Relaxed crystal structures

Cs2CaO2 (Pna21), relaxed in r2SCAN:
{"group": "Pna2_1", "cell": {"a": 7.188, "b": 10.671, "c": 6.604}, "sites": [["Ca", "4a", 0.08, 0.1368, 0], ["O", "4a", 0.0191, 0.0169, 0.2779], ["O", "4a", 0.3715, 0.2086, 0.9464], ["Cs", "4a", 0.1576, 0.4804, 0.0396], ["Cs", "4a", 0.1947, 0.8252, 0.0433]]}

Rb4CaO3 (Cc), relaxed in r2SCAN:
{"group": "Cc", "cell": {"a": 13.791, "b": 7.404, "c": 7.017, "beta": 87.22}, "sites": [["Ca", "4a", 0, 0.1462, 0.56], ["O", "4a", 0.0211, 0.1159, 0.8872], ["O", "4a", 0.1389, 0.3006, 0.472], ["O", "4a", 0.8699, 0.3234, 0.512], ["Rb", "4a", 0.014, 0.4184, 1.1844], ["Rb", "4a", 0.8453, 0.296, 0.9135], ["Rb", "4a", 0.1769, 0.064, 0.1583], ["Rb", "4a", 0.7235, 0.1176, 0.3216]]}

Rb10Ca2O7 (C2), relaxed in r2SCAN:
{"group": "C2", "cell": {"a": 14.319, "b": 6.703, "c": 10.276, "beta": 83.36}, "sites": [["Ca", "4c", 0.932, 0.25, 0.1838], ["O", "2a", 0, 0.0851, 0], ["O", "4c", 0.7944, 0.3935, 0.1343], ["O", "4c", 0.0284, 0.5, 0.2514], ["O", "4c", 0.8859, 0.0713, 0.3679], ["Rb", "4c", 0.1629, 0.228, 0.1094], ["Rb", "4c", 0.1108, 0.7342, 0.0591], ["Rb", "4c", 0.3621, 0.196, 0.2819], ["Rb", "4c", 0.2135, 0.6989, 0.3487], ["Rb", "2b", 0, 0.3288, 0.5], ["Rb", "2b", 0, 0.8509, 0.5]]}

Rb10Ca2O7 (P1), relaxed in r2SCAN:
{"group": "P1", "cell": {"a": 7.737, "b": 7.087, "c": 10.125, "alpha": 87.97, "beta": 76.53, "gamma": 60.21}, "sites": [["Ca", "1a", 0.864, 0.318, 0.184], ["Ca", "1a", 0.2136, 0.3292, 0.7968], ["O", "1a", 0.0458, 0.2, -0.0435], ["O", "1a", 0.5414, 0.6184, 0.1993], ["O", "1a", 0.4706, 0.3287, 0.8666], ["O", "1a", 0.0738, 0.3596, 0.2911], ["O", "1a", 0.9845, 0.6663, 0.7488], ["O", "1a", 0.846, 0.0359, 0.2687], ["O", "1a", 0.343, 1.0954, 0.6006], ["Rb", "1a", 0.3607, 0.0629, 0.0781], ["Rb", "1a", 0.6805, 0.5427, 0.916], ["Rb", "1a", 0.1957, 0.6181, 0.12], ["Rb", "1a", 0.8145, 1.0049, 0.9686], ["Rb", "1a", 0.6908, 0.7838, 0.3633], ["Rb", "1a", 0.2769, 0.7925, 0.7479], ["Rb", "1a", 0.4209, 0.3375, 0.3834], ["Rb", "1a", 0.7159, 1.032, 0.642], ["Rb", "1a", 0.9609, 0.404, 0.5694], ["Rb", "1a", 0.1794, 0.9319, 0.3833]]}

Rb22Ca5O16 (Pm), relaxed in r2SCAN:
{"group": "Pm", "cell": {"a": 15.678, "b": 9.161, "c": 6.982, "beta": 90.91}, "sites": [["Ca", "1a", 0.006, 0, 0.935], ["Ca", "1a", 0.1733, 0, 0.1742], ["Ca", "1a", 0.835, 0, 0.6996], ["Ca", "1b", 0.6655, 0.5, 0.2019], ["Ca", "1b", 0.3292, 0.5, 0.6907], ["O", "1a", 0.1772, 0, 0.4886], ["O", "1a", 0.3064, 0, 0.0705], ["O", "2c", 0.0887, 0.1794, 0.0449], ["O", "1a", 0.8675, 0, 0.0194], ["O", "1a", 0.6967, 0, 0.6009], ["O", "2c", 0.8956, 0.2128, 0.6228], ["O", "1b", 0.6638, 0.5, 0.5223], ["O", "1b", 0.8023, 0.5, 0.1065], ["O", "2c", 0.5982, 0.2935, 0.0898], ["O", "1b", 0.3236, 0.5, 0.0115], ["O", "1b", 0.1925, 0.5, 0.5781], ["O", "2c", 0.3984, 0.2985, 0.5825], ["Rb", "2c", 0.2252, 0.1907, 0.7714], ["Rb", "1a", 0.3633, 0, 0.4626], ["Rb", "2c", 0.0514, 0.232, 0.4586], ["Rb", "2c", 0.7839, 0.1859, 0.2966], ["Rb", "1a", 0.6299, 0, -0.0261], ["Rb", "2c", 0.9284, 0.3107, -0.0218], ["Rb", "1b", 0.5342, 0.5, 0.7931], ["Rb", "2c", 0.7278, 0.3051, 0.7988], ["Rb", "1b", 0.8585, 0.5, 0.4914], ["Rb", "2c", 0.5716, 0.2114, 0.4687], ["Rb", "1b", 0.4581, 0.5, 0.2939], ["Rb", "2c", 0.2589, 0.3086, 0.2957], ["Rb", "1b", 0.1357, 0.5, -0.0573], ["Rb", "2c", 0.4239, 0.2149, -0.0298]]}

Tl4CaO3 (Cc), relaxed in r2SCAN:
{"group": "Cc", "cell": {"a": 18.322, "b": 6.794, "c": 6.589, "beta": 84.56}, "sites": [["Ca", "4a", 0, 0.144, 0.56], ["O", "4a", 0.0611, 0.0735, 0.8309], ["O", "4a", 0.0698, 0.4079, 0.4526], ["O", "4a", 0.906, 0.3571, 0.6331], ["Tl", "4a", -0.0167, 0.3626, 0.114], ["Tl", "4a", 0.8231, 0.4146, 0.9023], ["Tl", "4a", 0.1484, 0.1486, 0.203], ["Tl", "4a", 0.6499, 0.1382, 0.234]]}

Tl4CaO3 (C2/m), relaxed in r2SCAN:
{"group": "C2/m", "cell": {"a": 18.56, "b": 3.398, "c": 11.199, "beta": 78.11}, "sites": [["O", "2a", 0, 0, 0], ["O", "2c", 0, 0, 0.5], ["O", "4i", 0.4125, 0, 0.2548], ["O", "4i", 0.8186, 0, 0.0648], ["Ca", "4i", 0.4082, 0, 0.0527], ["Tl", "4i", 0.0113, 0, 0.2362], ["Tl", "4i", 0.5953, 0, 0.4637], ["Tl", "4i", 0.1835, 0, 0.6764], ["Tl", "4i", 0.7836, 0, 0.8616]]}

CaTeO3 (P63mc), relaxed in r2SCAN:
{"group": "P6_3mc", "cell": {"a": 5.909, "c": 6.265}, "sites": [["Ca", "2a", 0, 0, 0], ["Te", "2b", "1/3", "2/3", 0.1206], ["O", "6c", 0.1709, 0.8291, 0.2556]]}

CaCr2O7 (P21), relaxed in r2SCAN:
{"group": "P2_1", "cell": {"a": 5.446, "b": 8.745, "c": 8.306, "beta": 106.57}, "sites": [["Ca", "2a", 0.2119, 0.25, 0.2331], ["Cr", "2a", 0.7738, 0.5059, 0.3762], ["Cr", "2a", 0.4146, 0.5705, 1.0099], ["O", "2a", 0.5857, 0.6215, 0.2157], ["O", "2a", 0.6112, 0.3542, 0.3843], ["O", "2a", 0.0347, 0.4611, 0.3329], ["O", "2a", 0.835, 0.6005, 0.5494], ["O", "2a", 0.2874, 0.4064, 0.0199], ["O", "2a", 0.6093, 0.56, 0.8963], ["O", "2a", 0.1975, 0.6971, 0.9356]]}

CaCr2O7 (P21), relaxed in r2SCANh:
{"group": "P2_1", "cell": {"a": 5.447, "b": 8.761, "c": 8.272, "beta": 106.33}, "sites": [["Ca", "2a", 0.2107, 0.25, 0.2329], ["Cr", "2a", 0.7699, 0.5055, 0.3756], ["Cr", "2a", 0.4133, 0.5699, 0.0096], ["O", "2a", 0.5836, 0.6204, 0.2151], ["O", "2a", 0.6069, 0.3559, 0.3847], ["O", "2a", 0.0281, 0.4596, 0.3316], ["O", "2a", 0.8316, 0.6001, 0.5479], ["O", "2a", 0.2887, 0.4066, 0.0197], ["O", "2a", 0.6066, 0.5608, 0.8956], ["O", "2a", 0.1967, 0.695, 0.9366]]}
